Relaxed structures from a DFT study of a vacancy of S next to interstitial H in ZnS (F-43m)

They can include metastable forms and reference structures, such as a clean host or a free molecule. Learned potentials proposed many of the starting structures, and made any amorphous part.

A periodic cell (HS127Zn128, charge +3), relaxed in HSE06:
256
Lattice="-10.8504 10.8504 10.8504 10.8504 -10.8504 10.8504 10.8504 10.8504 -10.8504" pbc="T T T"
S 9.492 9.515 -9.494
Zn 10.844 8.195 -8.147
S 6.783 9.49 -6.781
S 6.782 14.916 -6.784
S 9.524 6.811 -6.748
Zn 10.846 5.421 -5.361
Zn 8.134 8.197 -5.368
Zn 5.421 10.857 -5.422
Zn 5.359 5.471 -5.33
S 6.788 6.797 -4.052
S 12.213 6.788 -4.061
S 4.07 9.494 -4.07
S 6.783 12.203 -4.071
S 4.05 4.056 -4.047
S 9.502 4.077 -4.029
S 14.939 4.086 -4.049
S 9.51 9.514 -4.049
Zn 5.417 2.713 -2.685
Zn 10.866 2.703 -2.675
Zn 16.289 2.708 -2.702
Zn 2.696 5.427 -2.694
Zn 8.127 5.441 -2.675
Zn 13.563 5.425 -2.7
Zn 10.85 8.139 -2.7
Zn 5.417 8.154 -2.694
Zn 2.72 10.849 -2.719
Zn 8.133 10.864 -2.701
Zn 5.437 13.56 -2.716
S 14.923 1.361 -1.354
S 4.07 6.778 -1.359
S 1.361 9.489 -1.363
S 6.785 9.499 -1.354
S 4.069 12.205 -1.36
S 6.781 14.915 -1.359
S 4.062 17.628 -1.355
S 4.063 1.351 -1.35
S 9.493 1.354 -1.35
S 6.779 4.068 -1.35
S 12.213 4.074 -1.347
S 9.499 6.789 -1.347
Zn 5.432 0.008 0.002
Zn 10.85 -0.003 0.006
Zn 16.277 0.012 -0.002
Zn 2.71 2.715 0.003
Zn 8.137 2.712 0.007
Zn 13.566 2.71 0.007
Zn -0.001 5.415 0.001
Zn 5.422 5.425 0.006
Zn 10.841 5.417 0.005
Zn 16.271 5.406 -0.004
Zn 2.719 8.124 -0.004
Zn 8.134 8.142 0.006
Zn 13.516 8.091 0.002
Zn 0.015 10.786 0.013
Zn 10.831 10.846 -0.004
Zn 5.437 10.853 -0.002
Zn 2.771 13.573 0.003
S 14.906 -1.343 1.341
S 1.361 6.775 1.349
S 4.081 9.482 1.341
S 1.376 12.186 1.334
S 4.079 -1.345 1.368
S 1.354 1.357 1.356
S 6.782 1.357 1.357
S 12.204 1.358 1.353
S 17.631 1.358 1.354
S 4.067 4.067 1.354
S 9.491 4.066 1.358
S 14.92 4.068 1.358
S 6.783 6.78 1.353
S 12.193 6.768 1.37
S -1.344 9.455 1.351
S 9.492 9.496 1.358
S 6.783 12.206 1.354
S 4.089 14.918 1.356
S 1.373 17.649 1.381
Zn 10.843 -2.709 2.708
Zn 16.222 -2.656 2.721
Zn 2.71 0.011 2.709
Zn 8.137 -0.002 2.702
Zn 13.554 0.011 2.709
Zn 18.976 0.023 2.72
Zn -0.005 2.714 2.706
Zn 5.423 2.713 2.702
Zn 10.851 2.713 2.704
Zn 16.277 2.713 2.71
Zn -2.705 5.406 2.719
Zn 2.716 5.418 2.708
Zn 8.138 5.426 2.704
Zn 13.567 5.416 2.712
Zn 0.03 8.093 2.732
Zn 5.435 8.13 2.709
Zn 10.841 8.142 2.712
Zn 2.768 10.798 2.721
Zn 8.137 10.852 2.71
Zn 5.447 13.552 2.72
Zn 2.769 16.27 2.703
Zn -2.583 10.688 2.831
Zn 0.387 13.205 3.086
Zn -3.072 16.663 3.086
S 4.071 -4.067 4.071
S 14.92 -4.067 4.071
S 1.358 -1.353 4.071
S 6.784 -1.358 4.065
S 12.212 -1.361 4.059
S -1.36 1.361 4.067
S 4.066 1.359 4.065
S 9.497 1.352 4.06
S 14.924 1.351 4.061
S 1.345 4.076 4.057
S 6.776 4.072 4.06
S 12.209 4.065 4.065
S -1.361 6.779 4.072
S 4.064 6.787 4.059
S 9.489 6.784 4.065
S 14.917 6.781 4.07
S -4.08 9.484 4.082
S 1.357 9.495 4.071
S 6.775 9.5 4.061
S 12.205 9.493 4.07
S -1.345 12.188 4.143
S 4.064 12.209 4.069
S 9.49 12.208 4.067
S -4.088 14.931 4.143
S 1.385 14.95 4.102
Zn 10.843 -5.426 5.428
Zn 2.712 -2.713 5.421
Zn 8.141 -2.73 5.393
Zn 13.553 -2.703 5.432
Zn -0.009 0.011 5.415
Zn 5.413 -0.011 5.397
Zn 10.859 -0.003 5.398
Zn -2.715 2.714 5.427
Zn 2.694 2.716 5.394
Zn 8.135 2.71 5.38
Zn 13.572 2.708 5.404
Zn -5.416 5.421 5.416
Zn -0.001 5.419 5.428
Zn 5.422 5.435 5.398
Zn 10.863 5.438 5.394
Zn -2.711 8.108 5.447
Zn 2.722 8.128 5.432
Zn 8.133 8.147 5.404
Zn 5.431 10.847 5.429
Zn -5.428 10.849 5.454
Zn 0.045 10.785 5.52
Zn -2.702 13.574 5.529
Zn 2.771 13.56 5.483
S 9.514 -1.384 6.749
S 4.04 4.09 6.749
S 6.797 -4.082 6.766
S 12.21 -4.075 6.778
S 4.07 -1.355 6.782
S 12.216 1.348 6.767
S 1.343 1.372 6.766
S 6.781 1.356 6.762
S -1.361 4.071 6.779
S 9.493 4.068 6.751
S 14.931 4.055 6.765
S -4.078 6.775 6.788
S 1.35 6.786 6.778
S 6.773 6.792 6.767
S 12.204 6.78 6.782
S -6.784 9.492 6.785
S -1.37 9.476 6.803
S 4.068 9.495 6.781
S 9.479 9.506 6.765
S -4.074 12.202 6.798
S 1.371 12.214 6.798
S 6.777 12.208 6.779
Zn 8.144 -0.048 8.029
Zn 5.377 2.719 8.029
Zn 10.845 -8.137 8.14
Zn 8.143 -5.44 8.135
Zn 5.42 -2.764 8.086
Zn 10.858 -2.729 8.132
Zn 2.661 -0.005 8.086
Zn -0.016 2.719 8.135
Zn 10.866 2.728 8.054
Zn -2.712 5.421 8.14
Zn 2.696 5.434 8.132
Zn 8.152 5.441 8.053
Zn 13.611 5.43 8.087
Zn -5.423 8.139 8.141
Zn 5.423 8.146 8.131
Zn 10.854 8.187 8.087
Zn -8.137 10.854 8.141
Zn 8.134 10.863 8.134
Zn 0.001 8.122 8.156
Zn -2.713 10.843 8.165
Zn 2.728 10.843 8.156
S 9.541 1.301 9.431
S 6.726 4.117 9.431
S 6.787 -6.78 9.496
S 12.2 -6.787 9.498
S 4.074 -4.06 9.5
S 9.497 -4.073 9.488
S 1.364 -1.351 9.5
S 6.809 -1.374 9.467
S -1.356 1.362 9.496
S 4.05 1.385 9.466
S 12.224 4.041 9.471
S 1.352 4.072 9.488
S -1.362 6.775 9.498
S 4.063 6.787 9.488
S 9.466 6.799 9.471
S -4.075 9.489 9.5
S 1.352 9.496 9.491
S 6.779 9.495 9.491
S 12.202 9.488 9.496
S 9.49 12.207 9.492
Zn 7.828 2.403 10.332
Zn 5.061 -0.363 10.491
Zn 11.2 5.775 10.498
Zn 10.857 -10.828 10.84
Zn -5.404 5.433 10.84
Zn 2.698 8.145 10.847
Zn -8.093 8.184 10.846
Zn 8.139 -8.138 10.851
Zn 8.136 -2.771 10.857
Zn -2.714 2.714 10.851
Zn 2.653 2.712 10.857
Zn -0.01 5.425 10.852
Zn 5.361 5.441 10.863
Zn -2.711 8.136 10.853
Zn 8.147 8.197 10.854
S 9.492 -6.783 12.204
S 6.78 -4.086 12.208
S 4.047 -1.377 12.232
S 1.339 1.355 12.208
S -1.358 4.068 12.204
S 4.03 4.082 12.201
S -4.069 6.78 12.207
S 1.349 6.787 12.199
S 6.76 6.802 12.184
S -1.359 9.493 12.204
S 7.065 1.64 12.416
H 7.914 2.49 13.02
Zn 5.44 -2.755 13.569
Zn 2.67 0.016 13.569
Zn -0.019 2.721 13.569
Zn -2.712 5.421 13.557
Zn 2.667 5.456 13.582
Zn -5.415 8.136 13.559
Zn 5.262 2.843 13.681
S 4.058 1.345 14.932
S -4.065 4.066 14.917
S 1.353 4.065 14.922
S -1.35 6.771 14.907
Zn 2.715 -2.709 16.273
Zn -0.005 0.01 16.267
Zn -2.712 2.711 16.278
Zn 2.682 2.715 16.298
Zn -5.415 5.417 16.265
S 1.349 1.348 17.638
S -1.355 4.065 17.63

A periodic cell (HS127Zn128, charge +1), relaxed in r2SCAN:
256
Lattice="-10.7803 10.7803 10.7803 10.7803 -10.7803 10.7803 10.7803 10.7803 -10.7803" pbc="T T T"
S 9.436 9.446 -9.429
Zn 10.795 8.103 -8.103
Zn 8.087 10.795 -8.083
S 6.741 9.436 -6.738
Zn 10.776 5.385 -5.368
Zn 8.083 8.098 -5.385
Zn 5.391 10.786 -5.385
Zn 5.386 16.161 -5.379
S 6.744 6.732 -4.051
S 9.429 4.04 -4.038
S 14.819 4.048 -4.047
S 12.126 6.736 -4.045
S 4.048 9.431 -4.042
S 9.438 9.431 -4.046
S 6.743 12.128 -4.041
S 4.038 14.821 -4.029
Zn 5.388 2.694 -2.688
Zn 10.781 2.69 -2.682
Zn 16.17 2.698 -2.695
Zn 2.697 5.394 -2.695
Zn 8.08 5.391 -2.682
Zn 13.474 5.389 -2.692
Zn 5.393 8.085 -2.694
Zn 10.778 8.084 -2.691
Zn 2.701 10.779 -2.693
Zn 8.087 10.781 -2.694
Zn 5.398 13.477 -2.694
Zn 2.69 16.175 -2.684
S 4.044 1.345 -1.346
S 9.429 1.346 -1.345
S 14.818 1.354 -1.35
S 1.355 4.043 -1.348
S 6.736 4.04 -1.345
S 12.125 4.043 -1.346
S 4.047 6.737 -1.349
S 9.432 6.735 -1.346
S 1.349 9.438 -1.342
S 6.743 9.428 -1.349
S 4.053 12.124 -1.348
S 1.341 14.836 -1.33
S 4.041 17.516 -1.337
S 1.345 20.212 -1.337
Zn 0.007 0.014 0.004
Zn 10.78 0 0.006
Zn 16.168 0.012 0.001
Zn 2.701 2.698 0.004
Zn 8.076 2.686 0.008
Zn 13.472 2.696 0.006
Zn 0.005 5.385 0.002
Zn 5.39 5.39 0.006
Zn 10.765 5.376 0.006
Zn 16.165 5.383 0.002
Zn 13.439 8.049 -0.003
Zn 2.698 8.083 0.001
Zn 8.085 8.083 0.006
Zn 5.402 10.778 0.001
Zn 10.773 10.775 0.002
Zn 2.726 13.504 -0.028
Zn 2.667 18.838 0.004
Zn -0.107 16.061 0.108
S 14.814 -1.335 1.346
S 1.359 6.729 1.349
S -1.326 9.419 1.331
S 4.054 9.425 1.346
S 1.382 12.12 1.316
S 1.294 17.465 1.344
S 9.43 -1.341 1.353
S 6.728 1.338 1.352
S 1.356 1.352 1.355
S 12.124 1.35 1.351
S 17.515 1.353 1.352
S -1.34 4.042 1.355
S 4.048 4.04 1.353
S 9.422 4.033 1.354
S 14.818 4.043 1.353
S 6.74 6.734 1.352
S 12.108 6.718 1.358
S 9.432 9.429 1.353
S 6.743 12.125 1.352
S 4.055 14.827 1.351
Zn 5.394 -2.687 2.702
Zn 10.774 -2.685 2.704
Zn 16.151 -2.664 2.699
Zn 2.703 0.004 2.702
Zn 8.082 0.003 2.704
Zn 13.467 0.008 2.705
Zn 0.014 2.7 2.707
Zn 5.393 2.693 2.704
Zn 10.776 2.693 2.703
Zn 16.167 2.697 2.702
Zn -2.691 5.382 2.701
Zn 2.704 5.384 2.704
Zn 8.082 5.386 2.703
Zn 13.466 5.38 2.704
Zn 0.016 8.066 2.696
Zn 5.398 8.077 2.705
Zn 10.769 8.076 2.704
Zn -2.633 10.675 2.739
Zn 2.724 10.763 2.699
Zn 8.087 10.777 2.702
Zn 5.404 13.477 2.697
Zn 2.712 16.185 2.678
Zn 0.156 13.347 2.772
S 4.04 -4.041 4.043
S 1.348 -1.35 4.043
S -1.343 1.353 4.046
S -4.044 4.043 4.049
S -1.342 6.736 4.045
S 1.349 9.437 4.037
S -1.359 12.15 4.006
S 4.045 12.132 4.042
S 1.336 14.839 4.026
S -1.331 17.511 4.03
S 9.43 -4.025 4.061
S 6.737 -1.341 4.057
S 12.124 -1.343 4.054
S 4.049 1.348 4.057
S 9.43 1.347 4.053
S 14.82 1.35 4.051
S 1.365 4.04 4.062
S 6.737 4.04 4.053
S 12.121 4.038 4.054
S 4.047 6.734 4.054
S 9.427 6.731 4.055
S 14.815 6.726 4.055
S -4.052 9.414 4.056
S 6.739 9.431 4.051
S 12.115 9.425 4.055
Zn 5.396 -5.386 5.389
Zn 10.776 -5.382 5.396
Zn 16.161 -5.38 5.395
Zn 2.699 -2.691 5.392
Zn 8.09 -2.669 5.418
Zn 13.473 -2.69 5.395
Zn 0.004 0.006 5.389
Zn 5.399 0.01 5.409
Zn 10.773 0.001 5.405
Zn -2.692 2.698 5.394
Zn 2.721 2.701 5.419
Zn 8.095 2.706 5.401
Zn 13.472 2.696 5.401
Zn 0.008 5.387 5.396
Zn 5.391 5.384 5.405
Zn 10.775 5.385 5.404
Zn -2.692 8.062 5.406
Zn 2.699 8.084 5.395
Zn 8.085 8.082 5.401
Zn 13.469 8.08 5.398
Zn -5.397 10.774 5.406
Zn 0.009 10.775 5.392
Zn 5.395 10.781 5.395
Zn 10.77 10.776 5.402
Zn -2.691 13.479 5.41
Zn 2.705 13.475 5.393
S 9.435 -6.736 6.741
S 6.741 -4.041 6.742
S 12.128 -4.037 6.742
S 4.044 -1.345 6.745
S 1.348 1.351 6.742
S -1.346 4.046 6.741
S -4.048 6.732 6.748
S 1.353 6.739 6.742
S 12.126 6.736 6.745
S -6.741 9.43 6.743
S -1.35 9.441 6.729
S 4.041 9.438 6.739
S -4.04 12.13 6.731
S 1.341 12.135 6.729
S 6.737 12.133 6.739
S -6.732 14.82 6.73
S 9.422 -1.311 6.786
S 12.126 1.345 6.751
S 6.751 1.361 6.76
S 4.08 4.033 6.787
S 9.433 4.043 6.763
S 6.735 6.736 6.752
S 9.43 9.427 6.752
Zn 10.778 -8.082 8.092
Zn 8.086 -5.393 8.089
Zn 5.393 -2.7 8.081
Zn 10.78 -2.689 8.09
Zn 2.69 0.004 8.081
Zn 8.101 0.076 8.149
Zn -0.003 2.697 8.089
Zn 10.79 2.682 8.101
Zn -2.692 5.389 8.092
Zn 2.701 5.39 8.09
Zn 8.072 5.399 8.103
Zn -5.394 8.083 8.095
Zn 0.003 8.089 8.085
Zn 5.388 8.091 8.088
Zn 10.784 8.08 8.097
Zn -8.088 10.777 8.095
Zn -2.696 10.779 8.092
Zn 2.694 10.784 8.085
Zn 8.086 10.788 8.087
Zn 5.468 2.712 8.15
S 9.432 -9.428 9.439
S 6.736 -6.737 9.435
S 4.042 -4.043 9.434
S 9.437 -4.046 9.435
S 1.347 -1.348 9.434
S 6.747 -1.346 9.438
S -1.347 1.347 9.436
S 4.044 1.357 9.438
S -4.039 4.043 9.439
S 1.344 4.047 9.435
S -1.348 6.746 9.432
S 4.048 6.738 9.439
S -4.045 9.435 9.434
S 1.347 9.438 9.431
S 6.734 9.443 9.433
S 9.446 6.73 9.453
S 9.405 1.458 9.554
S 6.852 4.013 9.557
Zn 5.266 -0.123 10.717
Zn 8.086 -8.081 10.787
Zn 8.082 -2.715 10.781
Zn 10.774 0.019 10.751
Zn -2.691 2.697 10.787
Zn 2.674 2.693 10.781
Zn 8.924 3.523 10.844
Zn -5.377 5.398 10.784
Zn -0.006 5.396 10.782
Zn 5.41 5.382 10.751
Zn -2.693 8.091 10.784
Zn 2.692 8.088 10.781
Zn 8.114 8.117 10.753
Zn -5.403 10.768 10.788
H 7.266 1.881 11.346
S 6.738 -4.05 12.132
S 1.34 1.348 12.132
S -1.349 4.051 12.135
S 4.028 4.065 12.111
S -4.038 6.746 12.135
S 1.339 6.749 12.129
S 6.729 6.773 12.097
S -6.757 9.414 12.131
S 3.995 -1.394 12.153
S 6.566 1.177 12.259
Zn 5.382 -2.728 13.484
Zn 2.662 -0.008 13.484
Zn -0.009 2.7 13.482
Zn 5.282 2.757 13.519
Zn -2.69 5.404 13.487
Zn 2.675 5.407 13.477
Zn 7.944 5.558 13.569
S -1.348 1.347 14.829
S 4.022 1.338 14.837
S -4.038 4.047 14.826
S 1.345 4.048 14.826
S 6.755 4.031 14.79
S 4.046 6.74 14.818
Zn -2.693 2.698 16.174
Zn 2.671 2.698 16.187
S 1.341 1.343 17.529

A periodic cell (HS127Zn128, charge +1), relaxed in HSE06:
256
Lattice="-10.8504 10.8504 10.8504 10.8504 -10.8504 10.8504 10.8504 10.8504 -10.8504" pbc="T T T"
S 9.493 9.532 -9.494
Zn 10.84 8.197 -8.148
Zn 8.127 10.885 -8.128
S 9.51 6.814 -6.768
S 6.781 9.503 -6.782
Zn 5.385 5.43 -5.386
Zn 8.132 8.187 -5.384
Zn 5.419 10.861 -5.42
S 4.057 4.059 -4.058
S 9.49 4.068 -4.067
S 6.783 6.784 -4.072
S 12.194 6.769 -4.09
S 4.071 9.492 -4.072
S 9.507 9.512 -4.056
S 6.783 12.207 -4.067
S 4.079 14.909 -4.08
Zn 2.751 16.281 -2.752
Zn 5.429 2.71 -2.706
Zn 10.85 2.707 -2.708
Zn 2.704 5.427 -2.705
Zn 8.137 5.429 -2.704
Zn 13.557 5.42 -2.724
Zn 5.422 8.141 -2.707
Zn 10.857 8.133 -2.712
Zn 2.712 10.841 -2.713
Zn 8.136 10.861 -2.7
Zn 5.431 13.56 -2.708
S 4.07 1.357 -1.354
S 1.354 4.066 -1.355
S 6.785 4.068 -1.357
S 12.202 4.071 -1.361
S 17.613 4.065 -1.374
S 4.074 6.775 -1.358
S 9.495 6.784 -1.358
S 14.912 6.776 -1.366
S 1.367 9.467 -1.368
S 6.781 9.494 -1.356
S 4.068 12.202 -1.359
S 1.378 14.899 -1.379
S 6.78 14.918 -1.352
Zn 0.313 16.586 -0.313
Zn 0.009 0.034 -0.01
Zn 5.437 0.01 -0.001
Zn 16.268 0.02 -0.01
Zn 2.718 2.72 0.001
Zn 8.143 2.713 0.001
Zn 13.556 2.715 -0.003
Zn -0.002 5.422 0.001
Zn 5.43 5.423 0.003
Zn 10.85 5.427 0.001
Zn 16.269 5.422 -0.008
Zn 2.718 8.122 0.004
Zn 8.138 8.138 0.003
Zn 0.016 10.804 -0.017
Zn 5.424 10.844 0.004
Zn 10.851 10.846 -0.001
Zn 2.735 13.543 0.018
S 14.906 -1.339 1.343
S 1.338 12.199 1.331
S 9.493 -1.356 1.356
S 4.081 -1.339 1.37
S 1.362 1.366 1.361
S 6.787 1.36 1.36
S 12.2 1.36 1.353
S 17.625 1.366 1.351
S -1.357 4.066 1.356
S 4.074 4.069 1.36
S 9.493 4.073 1.356
S 14.913 4.07 1.353
S 1.359 6.772 1.36
S 6.78 6.784 1.358
S 12.206 6.784 1.355
S -1.357 9.482 1.356
S 4.061 9.493 1.357
S 9.493 9.494 1.356
S 6.779 12.203 1.356
H -1.357 14.188 1.356
S 4.069 14.918 1.353
S 1.369 17.664 1.373
Zn -0.173 13.513 2.541
Zn 5.425 -2.718 2.72
Zn 10.847 -2.712 2.712
Zn 16.234 -2.664 2.717
Zn 2.719 0.02 2.723
Zn 8.136 -0.004 2.715
Zn 13.549 0.01 2.713
Zn 0.008 2.725 2.721
Zn 5.43 2.715 2.716
Zn 10.844 2.713 2.711
Zn 16.268 2.721 2.711
Zn -2.712 5.422 2.712
Zn 2.718 5.422 2.721
Zn 8.136 5.427 2.712
Zn 13.557 5.423 2.71
Zn -0.001 8.124 2.713
Zn 5.421 8.136 2.715
Zn 10.849 8.138 2.71
Zn -2.731 10.804 2.73
Zn 2.699 10.847 2.71
Zn 8.135 10.846 2.714
Zn 5.429 13.557 2.713
Zn 2.706 16.237 2.719
Zn -3.026 16.585 3.026
S 1.229 14.882 3.943
S 9.492 -4.067 4.069
S 14.922 -4.066 4.066
S 6.777 -1.357 4.076
S 12.206 -1.357 4.068
S 1.358 -1.348 4.072
S -1.352 1.366 4.075
S 4.079 1.364 4.082
S 9.494 1.353 4.071
S 14.917 1.357 4.066
S -4.068 4.066 4.068
S 1.373 4.065 4.087
S 6.785 4.071 4.074
S 12.202 4.068 4.07
S -1.354 6.772 4.073
S 4.075 6.776 4.079
S 9.491 6.784 4.071
S 14.912 6.775 4.071
S -4.082 9.467 4.081
S 1.352 9.489 4.066
S 6.774 9.494 4.073
S -1.383 12.199 4.052
S 4.05 12.212 4.056
S -4.092 14.899 4.091
S 6.776 14.921 4.065
S 4.046 17.62 4.058
Zn 2.713 -2.715 5.427
Zn 8.135 -2.714 5.429
Zn 13.556 -2.709 5.428
Zn 0.01 0.02 5.432
Zn 5.431 0.005 5.439
Zn 10.846 -0.006 5.426
Zn -2.712 2.721 5.432
Zn 8.136 2.707 5.42
Zn 13.557 2.71 5.419
Zn -5.418 5.427 5.418
Zn 0.007 5.422 5.431
Zn 5.43 5.421 5.437
Zn 10.849 5.429 5.417
Zn -2.709 8.122 5.432
Zn 2.712 8.134 5.426
Zn 8.129 8.133 5.425
Zn -5.427 10.841 5.426
Zn -0.003 10.847 5.413
Zn 5.411 10.855 5.419
Zn -2.696 13.543 5.449
Zn 2.644 13.569 5.357
Zn 0.006 16.237 5.419
Zn 5.413 16.271 5.42
Zn 2.741 2.722 5.454
S 4.021 14.911 6.735
S 6.771 -4.074 6.775
S 12.208 -4.076 6.775
S 4.068 -1.358 6.782
S 9.492 -1.357 6.788
S 1.369 1.364 6.792
S 6.794 1.361 6.8
S 12.208 1.351 6.782
S -1.354 4.07 6.787
S 4.115 4.06 6.828
S 9.496 4.068 6.78
S -4.071 6.775 6.788
S 1.365 6.776 6.788
S 6.792 6.769 6.803
S 12.203 6.784 6.785
S -6.785 9.492 6.784
S -1.356 9.493 6.775
S 4.068 9.492 6.782
S 9.48 9.512 6.769
S -4.072 12.202 6.781
S 1.342 12.212 6.763
S 6.768 12.214 6.771
Zn 10.848 -8.13 8.131
Zn 8.129 -5.429 8.132
Zn 5.424 -2.717 8.137
Zn 10.845 -2.728 8.131
Zn 2.725 0.005 8.144
Zn 0.002 2.715 8.144
Zn 10.832 2.693 8.115
Zn -2.71 5.423 8.143
Zn 2.723 5.421 8.143
Zn 8.131 5.387 8.144
Zn -5.42 8.141 8.136
Zn 0.002 8.136 8.134
Zn 5.423 8.136 8.137
Zn 10.854 8.187 8.097
Zn -2.709 10.844 8.138
Zn -8.133 10.861 8.132
Zn 2.705 10.855 8.125
Zn 8.127 10.87 8.131
Zn 5.395 13.573 8.109
Zn 8.14 -0.003 8.151
Zn 5.492 2.718 8.206
S 9.488 -9.484 9.488
S 9.49 -4.079 9.491
S 1.362 -1.357 9.491
S 6.784 -1.362 9.497
S 9.519 1.348 9.511
S -1.354 1.36 9.5
S 4.086 1.361 9.508
S 1.36 4.071 9.499
S -6.786 6.784 9.497
S -1.356 6.784 9.494
S 4.09 6.769 9.506
S 9.476 6.813 9.481
S -9.496 9.503 9.495
S -4.069 9.494 9.495
S 1.359 9.494 9.488
S 6.778 9.502 9.492
S -1.357 12.203 9.493
S 4.058 12.214 9.481
S 6.907 4.032 9.62
Zn 8.129 -8.125 10.842
Zn 2.715 -2.714 10.848
Zn 2.707 2.707 10.85
Zn -0.001 5.427 10.85
Zn 5.43 5.387 10.844
Zn 2.711 8.133 10.843
Zn -8.097 8.187 10.846
Zn 0 10.846 10.849
Zn 8.137 -2.726 10.851
Zn 5.437 -0.003 10.853
Zn -2.712 2.713 10.856
Zn -5.418 5.429 10.851
Zn -2.711 8.138 10.851
Zn 8.147 8.197 10.861
Zn 8.308 2.663 11.022
S 6.777 -4.079 12.204
S 4.075 -1.357 12.206
S 6.798 1.348 12.232
S 1.357 1.353 12.207
S -1.357 4.072 12.207
S 4.067 4.068 12.21
S -4.071 6.784 12.209
S 1.357 6.784 12.205
S 6.767 6.813 12.19
Zn 5.401 2.693 13.546
Zn 5.418 -2.728 13.559
Zn 2.712 -0.006 13.559
Zn -0.002 2.713 13.557
Zn -2.713 5.427 13.564
Zn 2.704 5.429 13.563
S 1.355 -1.357 14.919
S -1.361 1.36 14.913
S 4.068 1.351 14.922
S 1.356 4.068 14.915
Zn 2.714 -2.709 16.27
Zn 0 0.01 16.263
Zn -2.716 2.715 16.27
Zn 2.705 2.71 16.271
Zn -0.004 5.423 16.27
S 1.353 1.357 17.63
S -1.36 4.069 17.626
